Relaxed structures: amorphous Si64Zr25Al11 oxynitride with 47% N

A learned potential made each cell by melting and quenching, and DFT then relaxed it at 0 K.

A cell of the glass, with its volume free (Al4N28O32Si24Zr10), relaxed in r2SCAN+rVV10:
98
Lattice="10.5069 0 0 0 10.5069 0 0 0 10.5069" pbc="T T T"
Zr 1.117 5.343 0.007
O 9.835 9.543 0.066
Zr 1.276 9.587 0.172
N 6.757 5.506 0.354
N 7.781 7.819 0.36
Zr 9.181 1.26 0.625
N 7.556 2.72 0.672
N 9.697 5.705 0.752
O 4.85 1.5 0.954
O 0.892 0.733 1.287
Zr 2.746 1.665 1.387
Si 6.955 4.085 1.403
Si 5.492 6.154 1.428
N 4.029 7.146 1.395
N 5.275 4.538 1.92
Si 7.477 8.279 1.983
O 1.871 3.243 2.17
N 1.643 5.875 2.273
N 1.358 8.625 2.255
O 6.553 9.52 2.3
O 8.87 0.824 2.49
O 6.535 6.964 2.567
Si 2.506 7.351 2.566
O 9.009 8.222 2.639
O 7.998 4.446 2.688
Zr 5.539 0.705 2.827
Zr 9.718 5.756 2.833
N 3.409 0.505 2.903
Si 1.92 4.469 3.188
Si 0.001 8.802 3.285
Si 4.965 3.999 3.47
N 5.981 2.644 3.577
O 0.44 4.434 4.012
Si 9.082 0.8 4.083
N 3.363 4.375 4.059
O 3.123 7.541 4.124
Al 6.608 6.514 4.349
O 0.08 7.366 4.269
N 10.259 10.087 4.361
N 8.37 6.122 4.527
O 7.501 0.397 4.551
Si 3.24 0.494 4.587
N 9.242 2.389 4.668
Zr 7.51 3.533 4.704
N 5.637 5.022 4.774
N 4.882 0.372 4.988
O 2.335 1.853 4.998
O 6.066 7.983 5.026
Si 9.464 6.967 5.443
Al 0.037 3.357 5.473
Si 4.104 4.802 5.568
N 2.46 9.833 5.582
Si 6.354 0.524 5.708
Si 2.904 8.154 5.653
O 1.593 4.02 6.208
O 9.181 8.371 6.246
O 6.518 2.099 6.289
Si 2.556 2.682 6.395
O 1.496 7.617 6.383
Zr 0.549 9.698 6.401
N 4.115 3.316 6.456
O 10.134 5.832 6.486
O 7.706 4.616 6.633
N 3.386 5.958 6.567
Si 5.852 8.299 6.577
Al 1.51 5.812 6.947
N 6.716 9.771 6.865
N 4.111 8.44 6.975
N 9.417 0.358 7.083
N 9.867 3.288 7.223
Si 8.364 9.556 7.206
Si 5.362 2.672 7.369
Si 9.148 4.775 7.486
N 5.999 6.847 7.528
N 2.069 1.657 7.613
Si 4.315 6.822 7.684
Si 9.314 1.856 8.01
Al 6.784 5.275 8.067
Zr 3.234 10.335 8.117
O 4.9 1.343 8.232
O 5.822 3.821 8.421
O 1.41 9.543 8.353
O 7.789 1.997 8.505
O 8.455 8.669 8.538
O 1.073 5.614 8.614
N 8.463 5.597 8.784
Si 1.467 2.067 9.171
O 3.936 6.542 9.235
N 10.34 1.728 9.389
O 2.462 0.852 9.906
Zr 6.353 1.643 9.939
O 3.605 9.15 9.907
O 1.912 3.386 10.032
Si 8.32 9.181 10.05
N 7.538 0.098 10.382
Si 8.278 6.173 10.372
O 1.814 7.413 10.441
Si 3.435 7.601 10.36

A cell of the glass, with its volume free (Al5N29O32Si25Zr9), relaxed in r2SCAN+rVV10:
100
Lattice="10.4995 0 0 0 10.4995 0 0 0 10.4995" pbc="T T T"
N 8.45 5.888 0.13
Si 0.645 8.749 0.177
N 5.055 2.083 0.299
N 9.497 9.115 0.31
Si 8.368 4.256 0.5
N 4.167 8.739 0.535
Si 5.446 3.773 0.561
O 1.276 4.726 0.639
O 7.95 0.958 0.778
O 0.77 7.225 0.805
Zr 5.468 10.426 0.783
Si 1.107 0.749 1.194
N 1.65 9.634 1.233
O 9.328 3.359 1.4
O 4.021 4.103 1.406
Zr 9.004 7.276 1.357
O 2.151 1.988 1.533
N 6.782 4.332 1.51
Si 0.999 5.836 1.76
Al 8.959 1.782 1.934
Si 3.259 9.258 1.885
Al 3.899 2.062 2.012
N 3.939 0.253 2.241
O 10.374 0.753 2.346
O 7.132 7.094 2.416
O 10.046 5.977 2.476
N 6.641 9.994 2.503
Si 6.632 5.472 2.845
Si 3.62 4.808 2.893
N 2.157 5.722 3.039
O 5.455 2.12 3.103
N 3.458 8.199 3.24
N 4.994 5.797 3.324
Si 7.194 8.606 3.275
Si 6.535 0.931 3.43
O 8.085 1.533 3.483
N 3.162 3.375 3.683
N 8.823 8.743 3.67
Al 10.053 10.137 3.732
O 10.379 3.316 3.922
Si 4.708 7.374 4.038
O 7.552 5.164 4.17
O 0.686 8.893 4.272
N 6.072 8.271 4.518
Zr 2.03 7.561 4.608
Zr 1.233 4.335 4.713
O 2.445 0.381 4.91
O 5.957 0.511 4.93
Zr 3.847 1.875 4.855
O 0.435 6.375 5.023
Al 9.747 7.75 5.021
O 10.289 0.818 5.06
Zr 9.006 2.592 5.286
O 7.065 2.826 5.512
O 3.984 7.12 5.576
Si 5.892 9.542 5.654
Si 7.885 5.378 5.811
O 8.185 7.043 5.812
Si 1.263 0.95 5.858
N 1.839 2.573 5.983
O 4.588 3.103 6.241
N 9.321 4.524 6.228
O 4.358 9.589 6.2
Si 6.119 3.393 6.711
N 9.824 8.597 6.765
O 2.297 4.943 6.915
N 6.65 5.013 6.949
N 2.065 8.066 6.865
Si 3.775 8.23 6.901
N 6.903 9.376 7.008
Si 8.218 8.195 7.104
N 1.047 0.266 7.402
N 9.259 2.306 7.367
Si 2.279 3.333 7.453
Si 0.773 9.114 7.484
Si 9.739 4.072 7.92
N 6.327 2.253 8.046
Zr 1.539 6.334 8.252
N 4.701 8.177 8.321
N 0.809 3.332 8.412
O 10.242 5.637 8.403
O 7.852 7.348 8.38
Al 0.027 1.389 8.49
Si 7.977 2.161 8.487
Si 5.905 9.47 8.494
N 3.329 2.687 8.649
O 4.889 0.291 8.853
O 8.695 0.656 8.959
Si 4.872 1.987 9.015
Zr 6.921 5.739 9.059
O 0.957 8.528 9.065
N 8.401 3.666 9.312
O 5.5 4.256 9.546
O 2.995 6.549 9.589
Si 4.316 7.496 9.902
N 6.835 9.448 9.898
N 0.581 1.326 10.226
Zr 1.839 3.038 10.226
O 5.629 6.649 10.277
Si 8.294 10.193 10.274

A cell of the glass, with its volume free (Al4N28O32Si24Zr10), relaxed in r2SCAN+rVV10:
98
Lattice="10.6646 0 0 0 10.6646 0 0 0 10.6646" pbc="T T T"
O 4.818 3.371 0.443
N 2.557 5.54 0.587
N 4.978 0.323 0.691
N 4.227 7.895 0.821
Zr 7.579 0.636 0.98
Si 1.323 6.595 1.061
Si 4.529 1.896 1.221
Zr 9.752 4.065 1.249
Zr 6.166 7.551 1.202
Al 3.394 4.159 1.343
O 2.285 9.868 1.333
N 7.957 2.932 1.366
O 6.543 5.24 1.381
N 10.427 6.151 1.509
N 2.936 2.368 1.668
O 9.435 0.318 1.832
Si 3.246 8.674 1.982
N 6.821 9.457 2.294
O 1.957 7.588 2.378
N 5.748 1.825 2.525
O 10.581 2.604 2.465
Si 7.267 2.638 2.894
Si 5.872 5.143 2.87
O 8.363 7.481 2.887
Al 5.414 10.543 2.904
N 4.331 4.486 3.005
Si 9.704 6.548 2.981
O 5.746 6.737 3.028
Si 9.757 1.272 3.088
O 9.047 5.044 3.242
N 4.128 9.191 3.296
Zr 1.877 2.402 3.368
O 1.887 4.47 3.675
Si 7.456 8.635 3.689
N 8.274 1.643 3.83
N 6.807 4.037 3.909
O 0.375 0.88 4.165
Si 3.281 5.137 4.237
O 0.007 6.869 4.2
Al 1.58 7.56 4.153
N 3.328 1.252 4.284
Zr 4.872 2.577 4.55
Si 8.245 4.711 4.642
O 8.516 9.424 4.641
N 5.827 0.432 4.733
N 3.258 6.817 4.653
Si 4.427 8.188 4.67
N 6.214 8.145 4.926
O 1.39 9.089 4.93
Si 4.281 0.227 5.438
O 9.287 3.791 5.413
O 3.75 4.1 5.475
O 7.951 6.074 5.47
Zr 7.808 0.318 5.592
O 1.205 2.648 5.828
Si 0.586 1.08 5.86
Si 6.622 6.883 6
N 3.844 9.291 5.986
O 5.472 5.753 6.076
Si 2.136 9.265 6.349
N 9.679 1.181 6.423
N 4.423 1.591 6.581
Si 9.206 2.788 6.715
N 1.852 0.275 6.839
O 7.586 2.759 6.933
Si 1.274 3.534 7.232
N 1.978 5.08 7.165
Zr 4.212 5.028 7.408
N 1.349 8.071 7.372
N 7.018 0.131 7.524
O 6.685 7.375 7.533
Si 3.105 1.295 7.634
Si 1.125 6.424 7.563
N 10.309 3.545 7.813
Zr 6.116 1.88 8.024
O 2.381 2.678 8.127
O 8.642 8.733 8.313
O 5.528 3.956 8.509
N 10.481 6.223 8.584
N 4.176 6.703 8.63
Si 7.406 9.723 8.735
Si 5.704 7.44 8.83
O 4.179 0.866 8.88
Zr 10.467 8.384 8.886
Si 10.075 4.642 9.115
N 5.838 9.108 9.342
O 3.136 9.502 9.576
O 0.53 10.062 9.757
O 6.822 2.016 9.903
O 8.606 4.597 9.853
Si 4.576 10.204 9.888
O 6.483 6.612 10.028
O 8.082 10.3 10.11
Al 3.248 6.916 10.205
Zr 6.685 4.056 10.347
O 0.282 4.009 10.353
N 1.455 7.744 10.435
Si 1.798 9.426 10.512

A cell of the glass, with its volume free (Al4N28O32Si25Zr9), relaxed in r2SCAN+rVV10:
98
Lattice="10.6737 0 0 0 10.6737 0 0 0 10.6737" pbc="T T T"
O 7.841 2.685 0.205
Al 6.81 1.205 0.42
Al 0.98 6.733 0.368
N 2.933 6.719 0.397
Al 4.318 8.178 0.609
Si 0.987 3.489 0.726
Si 6.997 6.668 0.691
O 7.976 8.074 0.697
N 5.022 1.557 0.814
O 5.556 7.077 1.183
O 1.352 5.052 1.334
N 10.554 7.809 1.366
N 3.98 4.291 1.702
O 0.787 2.378 1.82
Si 2.968 5.632 1.76
O 6.967 0.171 1.883
N 8.068 5.974 1.855
Si 8.958 7.442 1.976
N 3.785 9.158 2.077
Zr 4.819 0.288 2.53
N 10.427 10.662 2.607
Si 10.619 9.01 2.682
Si 0.867 1.19 2.925
O 6.423 3.989 2.905
Si 4.838 3.71 3.035
O 9.139 3.654 2.951
Si 7.916 4.67 2.951
O 2.915 6.665 3.009
O 2.462 0.803 3.273
Si 2.925 8.32 3.303
N 9.055 8.5 3.274
O 4.544 2.139 3.385
Zr 8.09 10.37 3.497
O 1.279 8.654 3.589
O 0.698 2.143 4.268
O 8.715 1.277 4.44
Al 10.156 3.455 4.362
O 3.99 4.177 4.414
O 8.029 5.423 4.386
O 0.596 4.835 4.486
N 6.065 10.444 4.462
Zr 2.913 2.171 4.847
N 3.398 8.808 4.848
N 5.431 6.361 5.019
Si 7.092 6.309 5.331
Si 4.265 5.311 5.646
N 7.441 7.971 5.608
Zr 5.328 8.513 5.554
Si 1.354 4.944 5.883
O 2.72 5.837 5.873
Zr 1.724 9.425 5.872
Si 5.997 0.636 5.96
Si 9.001 1.474 6.045
N 4.752 1.783 6.036
N 9.38 3.218 6.076
O 2.246 0.813 6.157
O 1.914 3.452 6.369
N 10.068 0.259 6.611
N 7.402 1.257 6.697
O 1.16 7.765 6.735
N 7.781 5.791 6.906
N 4.848 4.457 6.996
Si 9.14 4.57 7.059
N 0.121 5.273 7.161
Si 7.976 7.647 7.16
O 5.7 10.07 7.151
O 4.815 7.756 7.298
Si 4.821 2.801 7.366
O 9.55 7.716 7.549
Si 2.523 0.76 7.816
Si 0.299 6.896 7.797
N 2.83 9.783 7.756
Si 10.258 0.588 8.261
O 3.497 2.135 8.305
Si 3.811 8.545 8.334
Si 7.338 1.497 8.38
Zr 6.42 4.914 8.439
Zr 1.221 3.348 8.496
N 7.443 8.435 8.534
N 1.12 1.296 8.561
N 6.077 2.79 8.608
O 8.531 4.204 8.604
O 2.904 7.25 8.644
N 9.045 1.757 8.733
Si 6.208 9.576 8.795
O 2.329 4.884 8.94
O 10.137 10.022 9.329
N 6.864 0.295 9.484
Si 3.309 5.985 9.528
N 0.209 6.973 9.46
O 4.719 5.173 9.693
Zr 9.299 8.352 9.684
N 4.814 8.97 9.655
Si 9.018 3.064 9.813
O 7.196 5.974 9.955
N 10.521 3.669 10.198
O 2.277 2.962 10.535
Zr 4.275 3.059 10.503

A cell of the glass, with its volume free (Al4N28O32Si24Zr10), relaxed in r2SCAN+rVV10:
98
Lattice="10.5339 0 0 0 10.5339 0 0 0 10.5339" pbc="T T T"
O 7.735 8.692 0.067
O 1.548 4.648 0.21
Si 0.317 5.693 0.328
N 1.759 0.393 0.395
Al 3.762 0.598 0.397
O 3.237 7.385 0.377
N 7.442 0.875 0.607
N 5.563 2.985 0.714
N 10.263 2.186 0.818
O 9.605 4.822 0.941
Si 6.472 4.397 1.028
Si 7.976 9.866 1.227
Si 0.286 0.673 1.397
O 0.615 6.876 1.406
N 9.702 9.869 1.455
Si 6.674 2.011 1.621
Si 9.436 3.364 1.677
O 5.454 5.418 1.734
N 7.705 3.438 1.869
N 4.369 0.29 2.099
Zr 2.659 7.013 2.288
Al 10.36 8.284 2.278
N 7.029 9.601 2.62
O 1.508 8.618 2.764
N 0.885 0.905 2.995
Si 5.378 9.754 3.015
Zr 2.601 10.294 3.035
O 6.498 1.735 3.215
Si 5.491 5.753 3.317
N 9.93 3.215 3.387
O 6.616 6.94 3.374
O 8.7 5.318 3.498
N 4.071 8.625 3.462
N 9.159 8.055 3.597
N 3.911 6.128 3.769
Si 8.129 6.791 3.928
Al 8.309 9.662 4.018
Si 10.424 1.657 4.113
N 0.84 5.895 4.144
Zr 7.626 3.064 4.229
N 6.047 4.452 4.226
Si 10.133 4.79 4.18
N 8.983 0.795 4.527
O 5.65 10.167 4.706
Si 3.952 7.5 4.822
O 2.817 0.198 4.989
O 3.783 2.787 5
Si 4.982 3.806 5.354
O 7.942 6.534 5.548
O 2.472 7.531 5.583
N 0.619 1.833 5.684
O 9.646 4.333 5.678
Si 1.155 6.505 5.696
Zr 4.571 1.096 5.929
N 7.897 9.171 5.913
N 6.119 2.639 6.013
N 5.279 7.622 5.961
Si 6.128 9.14 5.993
Si 1.802 0.717 6.18
O 4.422 4.909 6.456
Si 8.609 7.632 6.517
Zr 9.278 0.466 6.678
O 1.546 5.265 6.731
N 10.334 7.267 6.69
O 0.893 10.053 6.797
N 8.586 2.251 7.081
Zr 0.161 3.4 7.13
O 2.984 1.112 7.237
N 5.401 10.091 7.175
Si 7.066 2.925 7.407
O 7.102 4.622 7.594
Zr 5.591 6.314 7.62
Al 3.041 4.767 7.716
N 7.779 7.415 8.075
O 1.963 3.459 8.211
O 3.503 6.418 8.241
Si 0.096 7.528 8.384
O 0.444 1.412 8.554
O 7.688 10.358 8.626
N 9.883 9.067 8.725
Si 4.854 9.576 8.652
N 6.266 2.247 8.786
O 9.825 3.821 8.899
O 4.484 4.302 8.895
O 1.6 7.857 8.88
O 3.224 9.36 8.888
Zr 1.176 10.118 8.935
O 5.084 7.943 8.967
Zr 8.503 5.272 9.059
Si 8.233 8.816 9.063
Si 3.251 7.652 9.294
N 10.136 6.41 9.513
Si 6.706 0.784 9.588
Si 4.905 2.961 9.661
N 5.221 0.033 9.913
O 3.486 2.144 10.024
Zr 1.361 2.683 10.003
O 7.018 5.224 10.309

A cell of the glass, with its volume free (Al4N30O33Si26Zr10), relaxed in r2SCAN+rVV10:
103
Lattice="10.6938 0 0 0 10.6938 0 0 0 10.6938" pbc="T T T"
Si 5.281 8.03 0.039
Si 5.667 2.41 0.329
O 4.823 6.449 0.348
N 2.024 1.225 0.37
Zr 8.875 1.229 0.425
N 4.634 3.839 0.401
Si 7.998 8.885 0.516
Si 5.743 5.112 0.587
N 1.547 4.157 0.699
N 7.334 2.582 0.943
O 7.278 10.33 1.001
N 4.863 1.02 1.133
N 8.983 5.194 1.107
Si 3.174 1.197 1.615
O 0.293 6.689 1.648
N 5.2 8.841 1.6
N 2.785 7.611 1.69
O 8.579 7.933 1.693
Si 7.884 4.01 1.803
Si 5.81 10.425 1.757
N 6.469 4.96 2.118
Si 9.376 6.553 2.055
O 9.628 1.127 2.252
Si 1.816 3.788 2.324
N 2.945 2.536 2.604
Si 1.581 6.869 2.687
Si 4.185 7.999 2.692
O 2.785 10.66 2.756
O 0.496 3.093 2.882
N 8.639 3.559 3.221
O 4.85 6.627 3.248
Si 9.833 2.371 3.286
N 2.048 5.235 3.308
O 6.287 10.638 3.292
Si 5.635 5.249 3.564
O 9.423 6.457 3.673
N 1.164 8.134 3.867
Si 2.179 9.581 4.019
Al 2.707 1.525 4.143
N 3.777 8.797 4.219
N 4.51 4.241 4.381
Si 6.165 0.88 4.559
O 4.489 1.28 4.716
N 6.614 2.474 4.722
Si 2.847 4.505 4.684
O 6.799 5.281 4.739
N 1.512 0.234 4.927
N 9.841 2.11 4.958
Zr 10.219 7.571 5.07
O 9.016 9.094 5.091
O 2.516 2.951 5.229
Zr 8.269 3.633 5.226
Si 5.054 2.882 5.275
N 6.472 8.232 5.288
Si 4.785 8.373 5.58
O 6.877 0.097 5.833
Si 0.203 1.053 5.785
O 2.54 5.343 6.011
Al 6.782 6.538 5.967
O 4.755 6.724 6.007
Si 7.613 9.261 5.957
O 8.701 5.866 6.189
O 9.805 0.404 6.834
O 4.373 9.305 6.844
N 4.93 2.68 6.942
O 0.228 6.625 6.87
O 0.908 2.019 6.962
Si 3.578 6.117 7
O 7.842 3.062 7.288
O 2.795 7.44 7.381
Zr 2.909 2.155 7.565
Si 9.637 5.842 7.559
N 7.969 8.913 7.565
O 6.715 6.204 7.695
O 0.562 8.923 7.929
Zr 6.622 1.168 7.958
Al 1.283 7.391 8.138
Zr 9.923 2.414 8.249
N 4.169 5.137 8.22
Zr 6.041 4.191 8.336
N 10.108 4.454 8.313
Zr 9.653 9.828 8.422
N 2.936 0.219 8.541
Si 4.16 9.706 8.454
Al 7.533 7.461 8.638
O 5.625 10.348 8.727
O 9.197 6.777 8.87
O 8.429 1.051 9
N 2.159 3.174 9.108
O 0.302 0.628 9.265
N 5.898 2.329 9.357
Si 1.757 0.085 9.784
N 1.668 6.628 9.829
N 3.953 8.515 9.766
Zr 3.13 4.849 9.976
O 6.793 5.018 10.054
N 6.886 8.068 10.232
N 10.239 2.808 10.376
Zr 10.456 5.087 10.356
Si 1.279 2.675 10.518
O 1.576 9.334 10.526
O 9.231 9.642 10.479
Si 2.46 7.966 10.645
